Relaxed structures from a DFT study of CH3N(C)CHCNC adsorbed on Co(0001)

They can include metastable forms and reference structures, such as a clean host or a free molecule. Learned potentials proposed many of the starting structures, and made any amorphous part.

A slab (C5Co64H4N2, net moment 100.2 μB), relaxed in rev-vdW-DF2 with the first 32 atoms held:
75
Lattice="9.913 0 0 -4.9565 8.5849 0 0 0 25" pbc="T T F"
Co 0 1.431 6
Co 2.478 1.431 6
Co 4.957 1.431 6
Co 7.435 1.431 6
Co -1.239 3.577 6
Co 1.239 3.577 6
Co 3.717 3.577 6
Co 6.196 3.577 6
Co -2.478 5.723 6
Co 0 5.723 6
Co 2.478 5.723 6
Co 4.957 5.723 6
Co -3.717 7.87 6
Co -1.239 7.87 6
Co 1.239 7.87 6
Co 3.717 7.87 6
Co 1.239 0.715 8.001
Co 3.717 0.715 8.001
Co 6.196 0.715 8.001
Co 8.674 0.715 8.001
Co 0 2.862 8.001
Co 2.478 2.862 8.001
Co 4.957 2.862 8.001
Co 7.435 2.862 8.001
Co -1.239 5.008 8.001
Co 1.239 5.008 8.001
Co 3.717 5.008 8.001
Co 6.196 5.008 8.001
Co -2.478 7.154 8.001
Co 0 7.154 8.001
Co 2.478 7.154 8.001
Co 4.957 7.154 8.001
Co 0.013 1.435 10.029
Co 2.483 1.432 10.036
Co 4.969 1.424 10.039
Co 7.431 1.403 10.04
Co -1.236 3.575 10.028
Co 1.244 3.589 10.019
Co 3.714 3.575 10.027
Co 6.186 3.578 10.011
Co -2.465 5.715 10.043
Co -0.002 5.716 10.026
Co 2.483 5.729 10.036
Co 4.96 5.73 10.035
Co -3.723 7.868 10.038
Co -1.243 7.87 10.031
Co 3.727 7.865 10.016
Co 1.236 7.885 10.054
Co 7.349 2.846 11.943
Co 1.276 0.721 11.972
Co 3.728 0.703 11.976
Co 8.748 0.751 12.048
Co 0.055 2.865 12.01
Co 2.474 2.858 11.971
Co 4.916 2.862 11.953
Co 1.248 5.005 11.958
Co 3.719 4.982 11.965
Co 6.178 5.019 11.957
Co -2.48 7.141 11.971
Co -0.042 7.133 11.96
Co 2.417 7.128 11.991
Co 6.15 0.694 12.126
Co -1.24 5.025 12.077
Co 5.005 7.104 12.06
C -1.262 3.568 13.211
C 3.759 7.85 13.159
C 7.732 1.497 13.476
N 7.885 2.796 13.979
N 2.674 7.785 14.019
C 6.912 0.462 14.058
H 6.27 0.609 14.932
H 3.129 5.936 14.875
C 2.529 6.822 15.114
H 1.472 6.535 15.206
H 2.88 7.274 16.055

A slab (C5Co64H4N2, net moment 101.3 μB), relaxed in rev-vdW-DF2 with the first 32 atoms held:
75
Lattice="9.913 0 0 -4.9565 8.5849 0 0 0 25" pbc="T T F"
Co 0 1.431 6
Co 2.478 1.431 6
Co 4.957 1.431 6
Co 7.435 1.431 6
Co -1.239 3.577 6
Co 1.239 3.577 6
Co 3.717 3.577 6
Co 6.196 3.577 6
Co -2.478 5.723 6
Co 0 5.723 6
Co 2.478 5.723 6
Co 4.957 5.723 6
Co -3.717 7.87 6
Co -1.239 7.87 6
Co 1.239 7.87 6
Co 3.717 7.87 6
Co 1.239 0.715 8.001
Co 3.717 0.715 8.001
Co 6.196 0.715 8.001
Co 8.674 0.715 8.001
Co 0 2.862 8.001
Co 2.478 2.862 8.001
Co 4.957 2.862 8.001
Co 7.435 2.862 8.001
Co -1.239 5.008 8.001
Co 1.239 5.008 8.001
Co 3.717 5.008 8.001
Co 6.196 5.008 8.001
Co -2.478 7.154 8.001
Co 0 7.154 8.001
Co 2.478 7.154 8.001
Co 4.957 7.154 8.001
Co 0 1.428 10.032
Co 4.955 1.425 10.031
Co 7.439 1.433 10.035
Co -1.235 3.577 10.035
Co 1.243 3.572 10.035
Co 3.719 3.57 10.03
Co 6.203 3.572 10.033
Co -2.477 5.719 10.032
Co 0.001 5.721 10.033
Co 2.483 5.721 10.03
Co 4.96 5.725 10.029
Co -3.723 7.863 10.029
Co 1.238 7.868 10.026
Co 3.723 7.865 10.029
Co 2.501 1.424 10.052
Co -1.229 7.886 10.052
Co 6.242 0.694 12.003
Co 8.658 0.719 11.974
Co 1.228 0.761 11.971
Co -0.005 2.869 11.97
Co 2.466 2.881 11.971
Co 4.967 2.907 12.01
Co 7.452 2.869 11.977
Co -1.234 4.997 11.97
Co 1.249 5.011 11.972
Co 3.721 5.006 11.967
Co 6.192 4.988 11.97
Co -2.448 7.12 11.971
Co 0.012 7.129 11.97
Co 2.481 7.154 11.964
Co 4.914 7.128 12.061
Co 3.689 0.694 12.205
C 5.056 1.476 13.223
C -3.843 7.805 13.264
C 3.023 0.312 13.97
N -3.111 8.218 14.233
N 4.946 1.418 14.589
H 6.696 2.498 14.909
C 3.817 0.769 15.009
C 5.948 1.958 15.502
H 3.62 0.657 16.076
H 6.44 1.142 16.052
H 5.474 2.65 16.212

A slab (C5Co64H4N2, net moment 101.6 μB), relaxed in rev-vdW-DF2 with the first 32 atoms held:
75
Lattice="9.913 0 0 -4.9565 8.5849 0 0 0 25" pbc="T T F"
Co 0 1.431 6
Co 2.478 1.431 6
Co 4.957 1.431 6
Co 7.435 1.431 6
Co -1.239 3.577 6
Co 1.239 3.577 6
Co 3.717 3.577 6
Co 6.196 3.577 6
Co -2.478 5.723 6
Co 0 5.723 6
Co 2.478 5.723 6
Co 4.957 5.723 6
Co -3.717 7.87 6
Co -1.239 7.87 6
Co 1.239 7.87 6
Co 3.717 7.87 6
Co 1.239 0.715 8.001
Co 3.717 0.715 8.001
Co 6.196 0.715 8.001
Co 8.674 0.715 8.001
Co 0 2.862 8.001
Co 2.478 2.862 8.001
Co 4.957 2.862 8.001
Co 7.435 2.862 8.001
Co -1.239 5.008 8.001
Co 1.239 5.008 8.001
Co 3.717 5.008 8.001
Co 6.196 5.008 8.001
Co -2.478 7.154 8.001
Co 0 7.154 8.001
Co 2.478 7.154 8.001
Co 4.957 7.154 8.001
Co 2.486 1.427 10.031
Co 4.96 1.435 10.035
Co 7.443 1.426 10.032
Co -1.232 3.569 10.026
Co 1.243 3.573 10.034
Co 3.72 3.576 10.035
Co 6.194 3.572 10.036
Co -2.472 5.724 10.032
Co 0.004 5.721 10.031
Co 2.484 5.722 10.034
Co 4.963 5.719 10.031
Co -3.703 7.861 10.03
Co -1.237 7.864 10.032
Co 1.249 7.867 10.026
Co -0.016 1.424 10.052
Co 3.715 7.887 10.052
Co 3.739 0.717 11.975
Co 6.153 0.692 12.004
Co 1.257 0.755 11.97
Co 0.016 2.878 11.972
Co 2.488 2.868 11.968
Co 4.943 2.869 11.98
Co 7.434 2.909 12.007
Co -1.236 5.005 11.963
Co 1.235 5.01 11.973
Co 3.717 4.996 11.968
Co 6.205 4.988 11.975
Co 2.471 7.132 11.972
Co 4.931 7.119 11.97
Co 0.003 7.152 11.963
Co -2.43 7.126 12.07
Co 8.705 0.698 12.204
C 7.337 1.483 13.22
C -3.6 7.802 13.267
C 9.363 0.307 13.972
N -4.328 8.215 14.239
N 7.44 1.418 14.587
H 5.711 2.532 14.91
C 8.565 0.763 15.008
C 6.431 1.95 15.498
H 5.906 1.128 16.006
H 8.757 0.647 16.076
H 6.908 2.602 16.243

A slab (C5Co64H4N2, net moment 101.5 μB), relaxed in rev-vdW-DF2 with the first 32 atoms held:
75
Lattice="9.913 0 0 -4.9565 8.5849 0 0 0 25" pbc="T T F"
Co 0 1.431 6
Co 2.478 1.431 6
Co 4.957 1.431 6
Co 7.435 1.431 6
Co -1.239 3.577 6
Co 1.239 3.577 6
Co 3.717 3.577 6
Co 6.196 3.577 6
Co -2.478 5.723 6
Co 0 5.723 6
Co 2.478 5.723 6
Co 4.957 5.723 6
Co -3.717 7.87 6
Co -1.239 7.87 6
Co 1.239 7.87 6
Co 3.717 7.87 6
Co 1.239 0.715 8.001
Co 3.717 0.715 8.001
Co 6.196 0.715 8.001
Co 8.674 0.715 8.001
Co 0 2.862 8.001
Co 2.478 2.862 8.001
Co 4.957 2.862 8.001
Co 7.435 2.862 8.001
Co -1.239 5.008 8.001
Co 1.239 5.008 8.001
Co 3.717 5.008 8.001
Co 6.196 5.008 8.001
Co -2.478 7.154 8.001
Co 0 7.154 8.001
Co 2.478 7.154 8.001
Co 4.957 7.154 8.001
Co 0.006 1.437 10.049
Co 2.48 1.435 10.012
Co 4.97 1.418 10.047
Co 7.42 1.418 10.042
Co -1.228 3.572 10.046
Co 1.243 3.574 10.023
Co 3.722 3.572 10.034
Co 6.196 3.576 10.025
Co -2.474 5.719 10.028
Co 0.009 5.717 10.014
Co 2.48 5.722 10.034
Co 4.959 5.72 10.032
Co -3.715 7.868 10.027
Co -1.236 7.869 10.035
Co 1.24 7.882 10.05
Co 3.721 7.864 10.023
Co 1.262 0.703 11.972
Co 3.698 0.716 12.012
Co 8.699 0.674 11.974
Co 2.482 2.853 11.963
Co 4.956 2.872 11.968
Co 7.418 2.902 11.977
Co -1.238 5.031 11.97
Co 1.235 5.011 11.964
Co 3.717 5.005 11.972
Co 6.192 5.019 11.964
Co -2.49 7.146 11.972
Co -0.009 7.134 12.016
Co 2.489 7.142 11.966
Co 4.967 7.142 11.963
Co 0.035 2.878 12.071
Co 6.213 0.724 12.234
C -1.085 2.223 13.31
C -0.104 8.531 13.275
C 6.897 1.103 13.991
N 8.079 1.782 14.24
N 4.981 0.003 14.635
C 6.118 0.651 15.04
H -1.727 7.517 14.972
C -0.967 8.047 15.559
H 3.512 0.277 16.123
H 6.327 0.764 16.106
H -0.488 7.345 16.256

A slab (C5Co64H4N2, net moment 100.4 μB), relaxed in rev-vdW-DF2 with the first 32 atoms held:
75
Lattice="9.913 0 0 -4.9565 8.5849 0 0 0 25" pbc="T T F"
Co 0 1.431 6
Co 2.478 1.431 6
Co 4.957 1.431 6
Co 7.435 1.431 6
Co -1.239 3.577 6
Co 1.239 3.577 6
Co 3.717 3.577 6
Co 6.196 3.577 6
Co -2.478 5.723 6
Co 0 5.723 6
Co 2.478 5.723 6
Co 4.957 5.723 6
Co -3.717 7.87 6
Co -1.239 7.87 6
Co 1.239 7.87 6
Co 3.717 7.87 6
Co 1.239 0.715 8.001
Co 3.717 0.715 8.001
Co 6.196 0.715 8.001
Co 8.674 0.715 8.001
Co 0 2.862 8.001
Co 2.478 2.862 8.001
Co 4.957 2.862 8.001
Co 7.435 2.862 8.001
Co -1.239 5.008 8.001
Co 1.239 5.008 8.001
Co 3.717 5.008 8.001
Co 6.196 5.008 8.001
Co -2.478 7.154 8.001
Co 0 7.154 8.001
Co 2.478 7.154 8.001
Co 4.957 7.154 8.001
Co 0.014 1.431 10.012
Co 2.488 1.437 10.026
Co 7.435 1.428 10.037
Co 4.955 1.464 10.04
Co 1.239 3.584 10.018
Co -2.475 5.729 10.015
Co -0.012 5.723 10.029
Co 2.467 5.743 10.007
Co 4.975 5.72 10.032
Co -3.694 7.871 9.988
Co -1.228 7.881 10.035
Co 1.246 7.871 10.043
Co 3.721 7.855 10.037
Co -1.258 3.563 10.051
Co 3.728 3.574 10.053
Co 6.197 3.552 10.081
Co 1.278 0.694 11.939
Co 3.609 5.012 11.937
Co 3.728 0.738 11.979
Co 6.125 0.685 12.006
Co 8.77 0.693 11.959
Co 2.454 2.839 11.967
Co 0.023 2.868 11.958
Co -1.255 4.978 11.976
Co 1.185 5.004 11.951
Co 6.257 4.965 12.025
Co -2.482 7.14 11.957
Co -0.024 7.149 11.972
Co 5.01 7.168 11.965
Co 7.465 2.817 12.135
Co 2.43 7.154 12.051
Co 4.926 2.929 12.18
C 7.423 1.221 13.18
C 4.932 4.545 13.277
C 3.994 6.675 13.498
N 8.221 0.413 13.978
N 4.124 5.341 13.956
C 2.969 7.553 13.995
H 2.305 7.244 14.814
H -0.737 2.023 14.925
H 0.068 0.428 15.128
C 9.015 0.951 15.093
H 8.473 0.795 16.04
